Relaxed structures from a DFT study of a free-standing (101) film of 6 cation layers cut from tetragonal (P42/nmc) Hf0.5Zr0.5O2; indexed on a 3.6 × 3.6 × 5.2 Å cell, Hf and Zr in alternate planes, bare, doped with 1 Ge for Hf per 45 Å² cell

They can include metastable forms, forms that only their symmetry keeps from distorting, and reference structures, such as a clean host or a free molecule. Many lattices were held, and may come from another functional. Learned potentials proposed many of the starting structures, and made any amorphous part.

A film (1 Ge, 11 Hf, 48 O and 12 Zr atoms), relaxed in r2SCAN+rVV10:
72
Lattice="7.1594 0 0 3.5797 6.2971 0 0 0 30.5" pbc="T T F"
O 3.578 0.274 6.995
O 7.148 0.272 6.999
O 5.366 3.769 7.184
O 8.95 3.763 7.189
Hf 3.579 4.684 7.822
Hf 7.156 4.686 7.825
Zr 5.371 1.44 7.902
Zr 1.792 1.454 7.91
O 3.582 2.355 8.491
O 7.156 2.36 8.485
O 5.369 5.867 8.729
O 8.939 5.865 8.733
O 3.576 4.478 9.886
O 7.155 4.476 9.892
O 1.787 1.71 10.133
O 5.372 1.702 10.139
Hf 3.583 2.593 10.728
Hf 7.156 2.592 10.728
Zr 5.369 5.704 10.786
Zr 8.949 5.712 10.79
O 3.574 0.3 11.369
O 7.163 0.295 11.375
O 5.361 3.81 11.62
O 8.95 3.805 11.614
O 3.587 2.398 12.813
O 7.144 2.401 12.809
O 5.371 5.944 13.122
O 8.946 5.961 13.104
Hf 3.576 0.531 13.687
Hf 7.162 0.531 13.689
Zr 5.37 3.662 13.717
Zr 8.949 3.655 13.688
O 3.562 4.527 14.303
O 7.176 4.522 14.31
O 1.782 1.784 14.549
O 5.37 1.762 14.57
O 3.532 0.348 15.75
O 7.201 0.345 15.754
O 5.368 3.944 16.016
O 8.95 3.873 16.063
Zr 1.791 1.634 16.638
Zr 5.369 1.6 16.636
Hf 3.564 4.764 16.627
Hf 7.175 4.766 16.625
O 3.619 2.496 17.232
O 7.12 2.499 17.229
O 5.37 5.981 17.505
O 8.941 6.034 17.456
O 3.434 4.597 18.719
O 7.299 4.596 18.723
O 1.791 1.923 18.894
O 5.371 1.765 19.048
Zr 5.368 5.864 19.512
Hf 3.587 2.705 19.601
Hf 7.158 2.705 19.584
Zr 8.95 5.813 19.62
O 3.434 0.433 20.252
O 7.309 0.433 20.262
O 5.353 4.051 20.366
O 8.956 3.832 20.658
O 3.916 2.479 21.578
O 6.819 2.492 21.55
O 8.953 6.266 21.626
O 5.363 5.905 22.403
Zr 3.655 0.662 22.474
Hf 7.083 0.697 22.457
Zr 5.37 3.727 22.46
Ge 8.951 3.766 22.522
O 1.765 2.036 23.009
O 3.301 4.61 23.014
O 7.437 4.611 23.008
O 5.417 1.648 23.505

A film (1 Ge, 11 Hf, 48 O and 12 Zr atoms), relaxed in r2SCAN+rVV10:
72
Lattice="7.1594 0 0 3.5797 6.2971 0 0 0 31" pbc="T T F"
O 2.783 3.662 6.987
O 3.867 0.663 7.08
O 7.281 0.799 7.2
O 5.573 3.843 7.567
Zr 2.138 1.957 7.843
Zr 5.514 1.672 7.978
Hf 3.809 5.118 7.95
Hf 7.157 5.104 8.173
O 7.935 3.182 8.736
O 9.056 5.813 8.666
O 5.549 6.218 8.734
O 3.74 2.228 9.114
O 6.225 1.563 9.906
O 3.806 4.809 9.968
O 7.149 5.022 10.254
O 1.777 1.649 10.848
Zr 9.111 6.009 10.833
Hf 7.327 2.99 10.894
Zr 5.342 5.916 10.996
Hf 3.531 2.845 11.067
O 5.368 3.65 11.614
O 9.073 4.057 11.611
O 4.273 0.991 11.715
O 7.157 0.034 12.052
O 7.31 2.658 12.944
O 6.102 5.706 12.9
O 3.454 2.807 13.246
Zr 5.426 3.818 13.785
O 8.823 5.757 13.774
Hf 3.642 0.807 13.9
Hf 7.011 0.657 14.028
Zr 8.846 3.733 13.972
O 1.673 1.443 14.634
O 5.421 1.868 14.564
O 4.106 5.072 14.649
O 7.04 4.2 15
O 3.678 0.503 15.943
O 2.334 3.54 15.903
O 6.905 0.583 16.22
O 5.119 3.576 16.671
Zr 1.725 1.617 16.793
Hf 3.534 4.899 16.854
Zr 5.203 1.582 16.966
Hf 6.927 4.766 16.973
O 5.341 5.952 17.477
O 7.444 2.828 17.561
O 8.737 5.528 17.657
O 3.348 2.091 17.94
O 3.641 4.628 18.909
O 5.669 1.427 18.971
O 6.768 4.665 19.201
O 1.391 1.359 19.464
Hf 7.013 2.699 19.801
Zr 8.813 5.635 19.8
Hf 3.321 2.61 19.899
Zr 5.117 5.733 19.966
O 8.858 3.668 20.293
O 3.692 0.614 20.422
O 5.013 3.494 20.793
O 10.409 6.108 20.928
O 7.135 2.28 21.784
O 8.102 5.26 22.114
O 5.469 5.976 22.138
O 2.985 2.258 22.162
Ge 3.565 0.481 22.285
Hf 7.021 0.347 22.914
Zr 4.954 3.427 22.88
Zr 8.361 3.313 23.05
O 5.05 1.254 23.188
O 3.375 4.612 23.471
O 6.557 3.844 23.873
O 0.965 1.543 24.013

A film (1 Ge, 11 Hf, 48 O and 12 Zr atoms), relaxed in r2SCAN+rVV10:
72
Lattice="7.1594 0 0 3.5797 6.2971 0 0 0 30.6" pbc="T T F"
O 3.581 0.242 7.023
O 7.195 0.244 7.026
O 5.4 3.725 7.219
O 8.98 3.744 7.208
Zr 1.83 1.393 7.925
Zr 5.412 1.439 7.943
Hf 3.606 4.654 7.851
Hf 7.193 4.654 7.851
O 3.606 2.326 8.518
O 7.202 2.329 8.517
O 8.972 5.839 8.749
O 5.394 5.828 8.765
O 3.61 4.447 9.916
O 7.182 4.449 9.917
O 1.823 1.657 10.172
O 5.404 1.684 10.154
Hf 3.606 2.56 10.755
Hf 7.202 2.561 10.756
Zr 5.402 5.684 10.827
Zr 8.981 5.671 10.8
O 3.628 0.268 11.404
O 7.174 0.265 11.407
O 5.398 3.763 11.643
O 8.977 3.782 11.629
O 3.555 2.367 12.84
O 7.243 2.366 12.841
O 5.402 5.951 13.115
O 8.979 5.877 13.152
Hf 3.629 0.491 13.718
Hf 7.173 0.489 13.716
Zr 5.401 3.619 13.708
Zr 8.982 3.633 13.732
O 3.65 4.505 14.317
O 7.152 4.501 14.325
O 5.399 1.751 14.52
O 1.821 1.698 14.62
O 3.788 0.297 15.8
O 7.012 0.297 15.798
O 8.985 3.967 15.996
O 5.397 3.775 16.093
Zr 1.823 1.592 16.645
Hf 7.168 4.704 16.649
Zr 5.405 1.568 16.662
Hf 3.633 4.708 16.654
O 3.525 2.468 17.245
O 7.281 2.481 17.221
O 5.396 6.005 17.351
O 8.981 5.885 17.773
O 3.887 4.505 18.684
O 6.903 4.515 18.684
O 5.414 1.981 18.764
O 1.826 1.688 19.119
Zr 5.398 5.723 19.489
Hf 3.655 2.65 19.56
Zr 7.158 2.663 19.58
Ge 8.988 5.907 19.573
O 6.933 0.372 20.146
O 3.921 0.421 20.154
O 8.957 4.217 20.242
O 5.37 3.709 20.564
O 5.445 6.125 21.502
O 3.224 2.519 21.595
O 7.455 2.508 21.68
O 9.023 6.012 22.187
Zr 8.983 4.014 22.36
Hf 7.404 0.554 22.454
Hf 3.553 0.681 22.518
Zr 5.428 3.692 22.588
O 3.744 4.721 23.118
O 7.114 4.722 23.142
O 5.177 1.891 23.316
O 1.839 1.159 23.577

A film (1 Ge, 11 Hf, 48 O and 12 Zr atoms), relaxed in r2SCAN+rVV10:
72
Lattice="7.1594 0 0 3.5797 6.2971 0 0 0 30.5" pbc="T T F"
O 3.599 0.265 6.976
O 7.154 0.266 6.977
O 8.95 3.746 7.171
O 5.37 3.766 7.159
Hf 3.584 4.676 7.803
Hf 7.158 4.676 7.803
Zr 5.365 1.417 7.877
Zr 1.785 1.458 7.893
O 3.587 2.349 8.468
O 7.149 2.349 8.469
O 5.373 5.859 8.702
O 8.953 5.852 8.714
O 3.576 4.469 9.868
O 7.169 4.47 9.868
O 1.789 1.706 10.104
O 5.368 1.678 10.124
Hf 3.586 2.582 10.707
Hf 7.15 2.582 10.706
Zr 5.369 5.692 10.752
Zr 8.949 5.705 10.778
O 3.562 0.287 11.358
O 7.177 0.289 11.355
O 5.372 3.803 11.579
O 8.951 3.783 11.594
O 3.636 2.388 12.791
O 7.106 2.387 12.792
O 5.368 5.898 13.103
O 8.951 5.971 13.065
Hf 3.562 0.51 13.668
Hf 7.177 0.511 13.668
Zr 8.949 3.639 13.659
Zr 5.37 3.653 13.683
O 3.541 4.521 14.275
O 7.199 4.525 14.268
O 1.791 1.771 14.47
O 5.37 1.718 14.57
O 7.337 0.318 15.75
O 3.401 0.317 15.75
O 5.373 3.987 15.945
O 8.946 3.794 16.043
Zr 1.793 1.587 16.612
Zr 5.371 1.61 16.596
Hf 3.558 4.724 16.6
Hf 7.182 4.728 16.604
O 3.67 2.501 17.173
O 7.073 2.489 17.194
O 8.945 6.023 17.301
O 5.368 5.904 17.723
O 3.292 4.535 18.635
O 7.435 4.525 18.633
O 1.801 2.001 18.713
O 5.374 1.706 19.069
Zr 8.945 5.742 19.441
Zr 3.546 2.681 19.528
Hf 7.202 2.67 19.51
Ge 5.375 5.923 19.523
O 0.308 0.438 20.106
O 3.318 0.392 20.096
O 5.348 4.231 20.19
O 8.919 3.728 20.513
O 6.778 2.537 21.548
O 8.989 6.145 21.452
O 3.848 2.527 21.626
O 5.409 6.022 22.133
Zr 5.372 4.027 22.311
Hf 3.784 0.577 22.406
Hf 7.098 0.693 22.463
Zr 8.973 3.708 22.538
O 3.499 4.739 23.091
O 7.29 4.738 23.07
O 1.585 1.9 23.257
O 5.386 1.179 23.524

A film (1 Ge, 11 Hf, 48 O and 12 Zr atoms), relaxed in r2SCAN+rVV10:
72
Lattice="7.1594 0 0 3.5797 6.2971 0 0 0 30.5" pbc="T T F"
O 3.564 0.279 6.978
O 7.172 0.28 6.975
O 5.37 3.758 7.172
O 8.947 3.782 7.157
Hf 3.575 4.69 7.803
Hf 7.163 4.689 7.802
Zr 1.788 1.427 7.877
Zr 5.369 1.475 7.894
O 3.568 2.365 8.468
O 7.168 2.363 8.47
O 5.365 5.864 8.714
O 8.95 5.873 8.701
O 3.585 4.483 9.869
O 7.152 4.485 9.867
O 1.789 1.689 10.125
O 5.368 1.72 10.101
Hf 3.57 2.596 10.705
Hf 7.167 2.596 10.707
Zr 5.369 5.718 10.779
Zr 8.947 5.703 10.751
O 3.598 0.303 11.357
O 7.138 0.302 11.357
O 5.369 3.795 11.593
O 8.946 3.815 11.579
O 3.527 2.403 12.793
O 7.211 2.4 12.792
O 8.946 5.907 13.104
O 5.37 5.987 13.056
Hf 3.596 0.524 13.666
Hf 7.141 0.521 13.661
Zr 5.363 3.642 13.658
Zr 8.951 3.667 13.689
O 3.622 4.544 14.267
O 7.111 4.536 14.268
O 5.369 1.775 14.474
O 1.79 1.726 14.566
O 3.751 0.331 15.754
O 6.994 0.337 15.752
O 8.951 4.012 15.928
O 5.36 3.792 16.042
Zr 1.771 1.577 16.588
Zr 5.376 1.596 16.626
Hf 3.602 4.745 16.61
Hf 7.129 4.732 16.575
O 3.468 2.496 17.18
O 7.254 2.515 17.172
O 5.361 6.01 17.314
O 8.982 5.91 17.72
O 3.896 4.529 18.639
O 6.911 4.582 18.609
O 5.376 2.037 18.723
O 1.772 1.644 19.056
Hf 3.574 2.677 19.409
Zr 7.145 2.725 19.511
Zr 5.393 5.753 19.516
Ge 8.86 5.768 19.512
O 3.835 0.396 20.059
O 8.916 4.08 20.116
O 6.78 0.261 20.17
O 5.518 3.854 20.533
O 3.413 2.592 21.425
O 7.499 2.359 21.534
O 5.362 6.206 21.65
O 8.725 5.787 22.119
Hf 6.915 0.428 22.265
Hf 3.508 0.823 22.37
Zr 8.879 3.639 22.504
Zr 5.365 3.743 22.54
O 5.39 1.757 23.055
O 3.655 4.765 23.072
O 7.054 4.341 23.317
O 2.241 1.925 23.525

A film (1 Ge, 11 Hf, 48 O and 12 Zr atoms), relaxed in r2SCAN+rVV10:
72
Lattice="7.1594 0 0 3.5797 6.2971 0 0 0 30.4" pbc="T T F"
O 0.194 0.333 7.005
O 3.573 0.36 7.23
O 5.436 3.752 7.284
O 8.888 3.844 7.254
Hf 7.17 4.707 7.909
Zr 1.715 1.402 7.98
Zr 5.266 1.606 8.047
Hf 3.557 4.757 7.969
O 3.535 2.572 8.503
O 7.136 2.339 8.727
O 9.129 5.95 8.793
O 5.266 5.833 8.856
O 7.224 4.594 9.922
O 3.553 4.516 10.135
O 1.895 1.662 10.222
O 5.207 1.71 10.228
Hf 3.524 2.645 10.819
Hf 7.154 2.583 10.85
Zr 5.355 5.748 10.919
Zr 8.942 5.744 10.873
O 7.143 0.48 11.19
O 3.572 0.173 11.721
O 5.594 3.813 11.738
O 8.752 3.784 11.742
O 3.592 2.51 12.821
O 7.155 2.208 13.152
O 5.069 5.985 13.223
O 9.234 5.979 13.217
Ge 7.149 0.514 13.783
Hf 3.583 0.556 13.827
Zr 5.341 3.626 13.821
Zr 8.977 3.63 13.826
O 7.158 4.679 14.197
O 3.579 4.309 14.612
O 2.094 1.775 14.679
O 5.071 1.771 14.681
O 7.157 0.424 15.588
O 3.581 0.282 15.994
O 5.486 3.831 16.108
O 8.832 3.833 16.111
Zr 1.807 1.574 16.707
Zr 5.354 1.573 16.71
Hf 3.58 4.723 16.684
Hf 7.158 4.725 16.725
O 3.579 2.564 17.254
O 7.161 2.338 17.411
O 5.172 5.961 17.536
O 9.149 5.96 17.54
O 7.16 4.602 18.739
O 3.583 4.537 18.858
O 1.851 1.756 19.037
O 5.31 1.759 19.036
Hf 7.16 2.646 19.61
Hf 3.58 2.664 19.633
Zr 5.347 5.772 19.663
Zr 8.972 5.772 19.663
O 7.159 0.448 20.235
O 3.58 0.327 20.319
O 5.443 3.856 20.496
O 8.882 3.856 20.494
O 3.584 2.496 21.663
O 7.165 2.483 21.691
O 5.329 6.002 21.884
O 8.99 6.001 21.886
Hf 3.577 0.563 22.45
Hf 7.157 0.628 22.478
Zr 5.365 3.655 22.587
Zr 8.959 3.654 22.587
O 3.581 4.597 23.237
O 7.161 4.672 23.19
O 1.808 1.745 23.395
O 5.368 1.747 23.395
